Relaxed structures from a DFT study of interstitial F in amorphous InGaZnO4

They can include metastable forms and reference structures, such as a clean host or a free molecule. Learned potentials proposed many of the starting structures, and made any amorphous part.

A periodic cell (FGa24In24O96Zn24, charge -1), relaxed in r2SCAN:
169
Lattice="12.9342 0 0 0 12.9342 0 0 0 12.9342" pbc="T T T"
O 1.102 1.384 0.024
O 0.431 11.232 0.068
O 12.041 3.228 0.204
O 1.977 4.376 0.239
In 7.716 8.722 0.307
In 10.207 11.823 0.328
O 11.577 8.646 0.397
O 5.358 11.22 0.409
In 10.209 4.109 0.56
O 8.241 5.246 0.8
Zn 3.811 3.756 0.884
O 8.83 2.571 0.979
O 10.85 6.077 1.022
O 0.945 6.923 0.954
Zn 7.107 3.636 1.128
O 2.679 9.534 1.095
Zn 7.086 11.42 1.279
O 10.995 0.356 1.504
Ga 1.536 10.938 1.532
Zn 2.173 1.295 1.616
O 4.603 7.513 1.601
Zn 12.144 1.944 1.653
In 4.64 9.799 1.769
O 2.732 12.36 1.792
O 9.059 8.119 1.913
In 2.496 7.618 2.031
Ga 10.743 8.936 1.988
O 6.694 9.537 2.025
Zn 12.448 6.336 2.116
Ga 8.869 6.29 2.188
O 7.908 12.804 2.159
O 10.403 10.698 2.317
O 5.658 3.938 2.382
O 3.07 2.794 2.54
In 9.386 1.343 2.708
O 10.771 2.994 2.744
O 0.467 0.98 2.795
Zn 11.965 12.247 2.943
In 5.258 5.92 2.967
O 0.414 10.852 2.978
O 5.201 0.497 3.09
O 3.096 5.909 3.226
O 7.239 6.563 3.229
O 11.783 7.97 3.196
Zn 4.925 2.417 3.325
O 0.038 4.953 3.326
Ga 3.694 12.407 3.352
In 1.921 4.172 3.622
Zn 7.438 8.604 3.562
O 9.721 5.739 3.745
O 4.182 10.654 3.692
O 2.281 8.675 3.781
Ga 6.89 12.9 3.768
O 10.419 0.009 4.157
O 7.783 1.527 4.174
In 11.303 4.191 4.352
In 0.329 9.215 4.357
In 9.656 10.943 4.414
O 7.478 11.237 4.439
Ga 0.97 1.065 4.532
O 2.752 0.376 4.697
O 9.045 8.86 4.722
Zn 7.856 5.55 4.89
In 10.611 7.418 4.905
O 0.999 2.832 4.986
Zn 2.373 6.712 5.102
Ga 3.327 9.599 5.107
O 5.492 5.909 5.167
O 6.254 8.818 5.18
O 11.566 10.033 5.181
O 5.078 2.72 5.309
O 0.552 7.292 5.365
O 12.826 0.12 5.663
O 2.849 4.735 5.661
O 7.994 3.888 5.84
Ga 6.25 10.773 5.796
O 5.951 12.831 5.764
O 10.97 2.808 5.932
Ga 4.663 4.451 5.949
O 11.086 5.605 5.994
O 3.587 7.936 5.954
O 1.678 10.095 6.045
In 7.085 1.969 6.075
In 10.777 0.648 6.192
Ga 5.338 7.545 6.174
In 4.15 0.869 6.25
O 4.459 10.527 6.337
Zn 8.025 8.517 6.428
O 8.082 6.605 6.508
O 9.954 11.54 6.517
Zn 1.005 11.901 6.61
Ga 9.501 3.489 6.833
In 1.553 3.393 6.897
O 10.872 8.111 6.945
Ga 11.139 9.997 7.01
O 8.917 1.666 7.14
In 12.709 6.449 7.082
O 7.284 10.116 7.288
O 2.771 12.522 7.444
O 3.324 2.388 7.572
O 5.437 4.554 7.642
Zn 9.838 6.52 7.746
Ga 1.256 9.412 7.786
O 5.874 1.606 7.934
O 12.766 10.721 7.894
O 0.676 1.802 7.978
O 0.899 4.945 7.963
O 5.76 7.59 7.989
Ga 3.753 11.038 7.971
Zn 8.682 11.288 7.953
O 9.333 4.581 8.327
O 0.712 7.819 8.317
In 7.113 5.912 8.393
O 10.986 0.51 8.509
Ga 4.844 3.039 8.484
Zn 2.194 0.959 8.736
O 2.698 9.827 8.835
O 10.248 10.244 8.774
F 11.514 6.061 8.887
O 8.545 7.421 8.939
O 5.25 11.309 8.937
Zn 6.114 0.075 9.046
Zn 9.153 1.253 9.052
In 6.158 9.323 9.123
Ga 12.316 1.633 9.247
O 8.028 12.609 9.166
In 11.613 11.639 9.583
Zn 0.352 4.523 9.746
O 11.739 3.281 9.767
Ga 10.049 4.069 10.01
Zn 0.065 7.514 10.075
In 9.527 8.737 10.144
O 0.043 0.139 10.242
O 4.507 3.238 10.234
O 7.016 5.194 10.319
O 7.755 9.869 10.304
O 2.956 0.705 10.418
O 9.031 2.586 10.37
O 1.456 3.126 10.729
O 11.329 7.988 10.84
O 4.902 9.468 10.893
O 0.784 9.154 10.994
In 2.814 9.191 11.006
Ga 3.116 2.397 11.099
O 0.488 5.915 11.082
In 7.924 11.746 11.112
O 5.944 12.689 11.153
Zn 5.853 4.127 11.353
O 10.039 5.153 11.518
O 11.08 10.866 11.493
O 2.971 11.214 11.622
Ga 4.793 11.238 11.57
Zn 7.979 6.054 11.736
In 1.485 12.666 11.72
O 9.23 0.153 11.893
O 3.129 7.224 11.979
O 9.059 7.697 12.013
Zn 8.501 1.911 12.091
Ga 12.449 9.759 12.155
Zn 5.442 1.203 12.314
Ga 10.778 7.013 12.318
O 6.46 7.397 12.309
O 6.666 2.642 12.383
Ga 0.758 3.149 12.441
Ga 1.683 6.057 12.423
Ga 4.809 6.841 12.717
O 3.814 2.044 12.788
O 4.888 5.023 12.827
O 8.401 10.678 12.927

A periodic cell (FGa24In24O96Zn24, charge -1), relaxed in HSE06:
169
Lattice="12.9342 0 0 0 12.9342 0 0 0 12.9342" pbc="T T T"
O 1.122 1.394 0.015
O 0.479 11.254 0.075
O 12.041 3.243 0.239
O 1.965 4.392 0.226
In 7.727 8.695 0.317
In 10.186 11.824 0.329
In 10.202 4.156 0.449
O 11.588 8.734 0.426
O 5.36 11.206 0.433
O 8.27 5.259 0.824
Zn 3.785 3.758 0.868
O 10.925 6.08 0.947
O 8.881 2.597 0.963
O 0.972 6.927 0.96
Zn 7.135 3.646 1.128
O 2.7 9.54 1.132
Zn 7.11 11.396 1.281
O 10.977 0.342 1.507
Ga 1.555 10.942 1.548
Zn 2.141 1.296 1.636
O 4.607 7.505 1.613
Zn 12.095 1.963 1.694
In 4.656 9.788 1.782
O 2.728 12.371 1.817
O 9.089 8.088 1.888
In 2.51 7.622 2.039
Ga 10.742 8.951 2.031
O 6.704 9.516 2.022
Zn 12.471 6.31 2.112
Ga 8.838 6.282 2.228
O 7.893 12.812 2.151
O 10.371 10.7 2.334
O 5.68 3.946 2.393
O 3.059 2.811 2.541
In 9.374 1.342 2.706
O 0.453 0.989 2.805
O 10.761 2.943 2.832
Zn 11.955 12.245 2.941
In 5.25 5.909 2.973
O 0.402 10.837 2.967
O 5.198 0.5 3.11
O 3.094 5.907 3.228
O 7.224 6.56 3.249
O 11.789 7.962 3.199
Zn 4.919 2.429 3.32
O 0.035 4.938 3.35
Ga 3.701 12.404 3.36
In 1.923 4.176 3.639
Zn 7.423 8.597 3.573
O 4.173 10.646 3.682
O 9.724 5.75 3.76
O 2.272 8.663 3.788
Ga 6.889 12.903 3.761
O 7.776 1.522 4.169
O 10.404 12.925 4.166
In 11.29 4.193 4.37
In 0.332 9.215 4.357
In 9.65 10.941 4.429
Ga 0.973 1.069 4.535
O 7.472 11.251 4.451
O 2.753 0.373 4.697
O 9.049 8.857 4.694
Zn 7.844 5.538 4.916
In 10.626 7.43 4.906
O 1.04 2.824 5.001
Zn 2.373 6.724 5.109
Ga 3.326 9.596 5.101
O 5.474 5.913 5.167
O 6.259 8.819 5.189
O 11.569 10.014 5.179
O 5.069 2.727 5.309
O 0.55 7.309 5.387
O 12.827 0.128 5.662
O 2.843 4.743 5.666
O 7.99 3.857 5.832
Ga 6.254 10.772 5.804
O 5.938 12.843 5.78
O 10.974 2.803 5.945
O 3.597 7.943 5.949
Ga 4.653 4.455 5.951
O 11.099 5.63 5.988
O 1.682 10.096 6.04
In 7.073 1.951 6.065
In 10.78 0.641 6.175
In 4.143 0.879 6.235
Ga 5.343 7.55 6.176
O 4.459 10.529 6.317
Zn 8.052 8.513 6.411
O 8.031 6.596 6.533
O 9.965 11.523 6.522
Zn 0.999 11.897 6.604
Ga 9.485 3.44 6.824
In 1.567 3.392 6.906
O 10.784 8.129 6.933
Ga 11.137 9.991 7.008
O 8.914 1.619 7.101
In 12.716 6.44 7.085
O 7.293 10.105 7.278
O 2.773 12.523 7.43
O 3.337 2.384 7.56
O 5.414 4.567 7.642
Zn 9.824 6.464 7.732
Ga 1.255 9.412 7.774
O 5.896 1.625 7.941
O 12.765 10.716 7.885
Ga 3.747 11.037 7.946
O 0.69 1.816 7.989
O 0.887 4.934 7.954
O 5.747 7.623 7.996
Zn 8.693 11.256 7.964
O 9.354 4.528 8.303
O 0.669 7.841 8.308
In 7.062 5.946 8.407
O 11.004 0.498 8.499
Ga 4.852 3.042 8.479
Zn 2.205 0.951 8.726
O 2.698 9.826 8.818
O 10.269 10.239 8.792
F 11.515 6.088 8.875
O 5.251 11.311 8.888
Zn 6.12 0.07 9.033
Zn 9.152 1.201 9.012
O 8.564 7.351 8.968
In 6.145 9.354 9.116
Ga 12.325 1.625 9.243
O 8.022 12.574 9.17
In 11.625 11.639 9.575
Zn 0.346 4.518 9.748
O 11.736 3.258 9.784
Ga 10.02 3.998 9.981
Zn 0.062 7.531 10.085
In 9.528 8.706 10.109
O 0.059 0.127 10.226
O 4.495 3.233 10.222
O 9.015 2.515 10.336
O 6.963 5.212 10.305
O 7.773 9.861 10.259
O 2.946 0.715 10.419
O 1.444 3.129 10.744
O 11.336 8.037 10.862
O 4.904 9.498 10.881
O 0.805 9.157 11.018
In 2.826 9.206 10.988
Ga 3.102 2.405 11.094
O 0.536 5.933 11.053
In 7.907 11.717 11.107
O 5.938 12.669 11.16
Zn 5.826 4.132 11.356
O 9.926 5.078 11.462
O 11.127 10.929 11.511
O 2.969 11.221 11.618
Ga 4.785 11.24 11.609
Zn 8.033 6.05 11.668
In 1.492 12.683 11.716
O 9.169 0.123 11.928
O 3.148 7.247 11.98
O 9.073 7.714 12.003
Zn 8.504 1.908 12.088
Ga 12.485 9.819 12.16
Zn 5.457 1.224 12.292
O 6.473 7.394 12.318
O 6.676 2.659 12.387
Ga 1.699 6.075 12.414
Ga 10.811 7.189 12.406
Ga 0.749 3.153 12.455
Ga 4.822 6.845 12.72
O 3.827 2.061 12.765
O 4.875 5.033 12.834
O 8.399 10.645 12.914
